Relaxed crystal structures

Na3Ru2P2 (I4/mmm), relaxed in r2SCAN:
{"group": "I4/mmm", "cell": {"a": 4.007, "c": 18.447}, "sites": [["Na", "2b", 0, 0, 0.5], ["Na", "4e", 0, 0, 0.1206], ["Ru", "4d", 0, 0.5, 0.25], ["P", "4e", 0, 0, 0.3137]]}

Na2LiRu2P2 (I4/mmm), relaxed in r2SCAN:
{"group": "I4/mmm", "cell": {"a": 3.995, "c": 16.762}, "sites": [["Li", "2b", 0, 0, 0.5], ["Na", "4e", 0, 0, 0.1084], ["Ru", "4d", 0, 0.5, 0.25], ["P", "4e", 0, 0, 0.3209]]}

Na5Ru2P2 (I4/mmm), relaxed in r2SCAN:
{"group": "I4/mmm", "cell": {"a": 4.009, "c": 27.61}, "sites": [["Na", "2a", 0, 0, 0], ["Na", "4e", 0, 0, 0.1651], ["Na", "4e", 0, 0, 0.4117], ["Ru", "4d", 0, 0.5, 0.25], ["P", "4e", 0, 0, 0.2929]]}

Na3Ca2Ru2Si2 (I4/mmm), relaxed in r2SCAN:
{"group": "I4/mmm", "cell": {"a": 4.24, "c": 26.174}, "sites": [["Na", "2a", 0, 0, 0], ["Ca", "4e", 0, 0, 0.1668], ["Na", "4e", 0, 0, 0.4228], ["Ru", "4d", 0, 0.5, 0.25], ["Si", "4e", 0, 0, 0.2911]]}
